Relaxed crystal structures

CrAlGe (F222), relaxed in r2SCAN:
{"group": "F222", "cell": {"a": 4.775, "b": 8.345, "c": 8.722}, "sites": [["Cr", "4a", 0, 0, 0], ["Cr", "4c", 0.25, 0.25, 0.25], ["Al", "8f", 0, 0.3317, 0], ["Ge", "8i", 0.25, 0.5845, 0.25]]}
